Relaxed structures from a DFT study of gaseous Rh(PF3)3; name: tris(trifluorophosphine)rhodium

They can include metastable forms and fragments. An ion may have rearranged or come apart. Learned potentials proposed many of the starting structures.

The neutral form of Rh(PF3)3 (9 F, 3 P and 1 Rh atoms, doublet), relaxed in ωB97X-D3(BJ):
13
pbc="F F F"
Rh 0.469 -0.623 0.38
F -1.371 1.98 0.978
P -1.367 0.419 0.88
F -2.053 0.107 2.251
F -2.625 0.269 -0.036
F 1.49 2.353 -0.122
P 1.878 1.062 0.665
F 3.369 0.951 0.195
F 2.148 1.735 2.055
F 0.72 -2.473 -2.341
P -0.28 -1.803 -1.338
F -1.273 -3.008 -1.196
F -1.104 -0.97 -2.371

The cation of Rh(PF3)3 (9 F, 3 P and 1 Rh atoms, charge +1, singlet), relaxed in ωB97X-D3(BJ):
13
pbc="F F F"
Rh 0.648 -0.476 0.055
F -1.245 1.656 -1.216
P -1.091 0.731 -0.001
F -1.3 1.723 1.158
F -2.444 -0.002 -0.015
F 1.649 2.555 0.82
P 1.707 1.101 1.312
F 3.221 0.866 1.441
F 1.28 1.254 2.778
F 0.573 -3.003 -1.931
P -0.394 -2.001 -1.279
F -1.429 -2.931 -0.631
F -1.174 -1.472 -2.492

The anion of Rh(PF3)3 (9 F, 3 P and 1 Rh atoms, charge -1, singlet), relaxed in ωB97X-D3(BJ):
13
pbc="F F F"
Rh 0.445 -0.399 -0.198
F 0.867 0.803 2.798
P 1.447 0.742 1.312
F 2.971 0.536 1.772
F 1.561 2.33 1.187
F -1.573 0.742 -2.483
P -0.062 0.695 -1.969
F 0.11 2.282 -2.025
F 0.567 0.442 -3.423
F -2.586 -1.58 -0.046
P -1.102 -1.691 0.531
F -1.062 -3.294 0.491
F -1.581 -1.608 2.052
